Relaxed structures: Rh(001) on ScPO4(100) (zircon structure)

The metal film is strained to fit the substrate, and the learned potential PET-MAD placed it. DFT then relaxed the substrate's upper half and the film's two nearest planes, with the rest of the film rigid.

The substrate's slab alone (72 O, 18 P and 18 Sc atoms), relaxed in r2SCAN+rVV10:
108
Lattice="5.7897 6.565 0 -11.5794 6.565 0 0 0 27.6796" pbc="T T F"
O -2.501 3.282 5.5
O -7.631 6.566 5.501
O -1.841 6.566 5.501
O 3.948 6.566 5.501
O -8.291 9.847 5.5
O -2.501 9.847 5.5
O -0.43 2.115 6.573
P -1.454 3.283 6.59
O -6.22 4.452 6.573
O -0.43 4.452 6.573
O -3.914 5.397 6.571
O 1.876 5.397 6.571
P -8.678 6.565 6.591
P -2.889 6.565 6.591
P 2.901 6.565 6.591
O -9.701 7.734 6.576
O -3.911 7.734 6.576
O 1.878 7.734 6.576
O -6.219 8.68 6.573
O -0.43 8.68 6.573
P -7.244 9.848 6.59
P -1.454 9.848 6.59
O -6.22 11.017 6.573
O -3.914 11.962 6.571
Sc -4.249 3.284 6.745
Sc 1.54 3.284 6.745
Sc -5.882 6.565 6.744
Sc -0.093 6.565 6.744
Sc 5.697 6.565 6.744
Sc -4.249 9.849 6.745
O -2.358 3.284 7.872
O -7.774 6.563 7.872
O -1.984 6.563 7.872
O 3.805 6.563 7.872
O -8.148 9.849 7.872
O -2.358 9.849 7.872
O -4.81 3.283 8.785
O 0.98 3.283 8.785
O -11.113 6.564 8.785
O -5.323 6.564 8.785
O 0.467 6.564 8.785
O -4.81 9.848 8.785
O -0.975 2.095 9.971
P -5.79 3.283 9.971
Sc -2.895 3.283 9.971
P 0 3.283 9.971
Sc 2.895 3.283 9.971
O -6.765 4.47 9.971
O -0.975 4.47 9.971
O -9.157 5.378 9.971
O -3.367 5.378 9.971
O 2.422 5.378 9.971
P -10.132 6.565 9.971
Sc -7.237 6.565 9.971
P -4.342 6.565 9.971
Sc -1.447 6.565 9.971
P 1.447 6.565 9.971
Sc 4.342 6.565 9.971
O -9.157 7.752 9.971
O -3.367 7.752 9.971
O 2.422 7.752 9.971
O -6.765 8.66 9.971
O -0.975 8.66 9.971
P -5.79 9.848 9.971
Sc -2.895 9.848 9.971
O -6.765 11.035 9.971
O -4.808 3.283 11.157
O 0.981 3.283 11.157
O -11.113 6.565 11.158
O -5.323 6.565 11.158
O 0.467 6.565 11.158
O -4.809 9.848 11.157
O -2.358 3.284 12.069
O -7.774 6.562 12.068
O -1.984 6.562 12.068
O 3.805 6.562 12.068
O -8.148 9.849 12.069
O -2.358 9.849 12.069
Sc -4.247 3.283 13.199
Sc 1.543 3.283 13.199
Sc -5.881 6.564 13.2
Sc -0.092 6.564 13.2
Sc 5.698 6.564 13.2
Sc -4.247 9.848 13.199
O -0.429 2.113 13.368
P -1.452 3.282 13.351
O -6.219 4.451 13.369
O -0.429 4.45 13.369
O -3.914 5.397 13.369
O 1.876 5.397 13.369
P -8.678 6.564 13.35
P -2.888 6.564 13.35
P 2.901 6.564 13.35
O -9.7 7.734 13.364
O -3.91 7.734 13.364
O 1.88 7.734 13.364
O -6.219 8.678 13.368
O -0.429 8.678 13.368
P -7.242 9.847 13.351
P -1.452 9.847 13.351
O -6.219 11.015 13.369
O -3.914 11.962 13.369
O -2.499 3.28 14.441
O -7.63 6.564 14.44
O -1.841 6.564 14.44
O 3.949 6.564 14.44
O -8.289 9.845 14.441
O -2.499 9.845 14.441

The strained film alone (64 Rh atoms), relaxed in r2SCAN+rVV10:
64
Lattice="5.7897 6.565 0 -11.5794 6.565 0 0 0 27.6796" pbc="T T F"
Rh 1.686 2.568 16.705
Rh -0.847 3.389 16.705
Rh -3.38 4.21 16.705
Rh -5.913 5.03 16.705
Rh 2.771 5.03 16.705
Rh -8.446 5.851 16.705
Rh 0.238 5.851 16.705
Rh -10.979 6.672 16.705
Rh -2.295 6.672 16.705
Rh -4.828 7.492 16.705
Rh 3.857 7.492 16.705
Rh -7.361 8.313 16.705
Rh 1.324 8.313 16.705
Rh -1.209 9.133 16.705
Rh -3.742 9.954 16.705
Rh -6.275 10.775 16.705
Rh -0.128 1.747 18.556
Rh -2.661 2.567 18.556
Rh -5.194 3.388 18.556
Rh 0.958 4.209 18.556
Rh -1.575 5.029 18.556
Rh -4.108 5.85 18.556
Rh 4.576 5.85 18.556
Rh -6.641 6.67 18.556
Rh 2.043 6.67 18.556
Rh -9.174 7.491 18.556
Rh -0.49 7.491 18.556
Rh -3.023 8.312 18.556
Rh -5.556 9.132 18.556
Rh -8.089 9.953 18.556
Rh -1.937 10.774 18.556
Rh -4.47 11.594 18.556
Rh 1.68 2.567 20.479
Rh -0.853 3.388 20.479
Rh -3.386 4.208 20.479
Rh -5.919 5.029 20.479
Rh 2.766 5.029 20.479
Rh -8.452 5.849 20.479
Rh 0.233 5.849 20.479
Rh -10.985 6.67 20.479
Rh -2.3 6.67 20.479
Rh -4.833 7.491 20.479
Rh 3.852 7.491 20.479
Rh -7.366 8.311 20.479
Rh 1.319 8.311 20.479
Rh -1.214 9.132 20.479
Rh -3.747 9.953 20.479
Rh -6.28 10.773 20.479
Rh -0.129 1.746 22.373
Rh -2.662 2.567 22.373
Rh -5.195 3.387 22.373
Rh 0.957 4.208 22.373
Rh -1.576 5.029 22.373
Rh -4.109 5.849 22.373
Rh 4.575 5.849 22.373
Rh -6.642 6.67 22.373
Rh 2.042 6.67 22.373
Rh -9.175 7.491 22.373
Rh -0.491 7.491 22.373
Rh -3.024 8.311 22.373
Rh -5.557 9.132 22.373
Rh -8.09 9.953 22.373
Rh -1.938 10.773 22.373
Rh -4.471 11.594 22.373
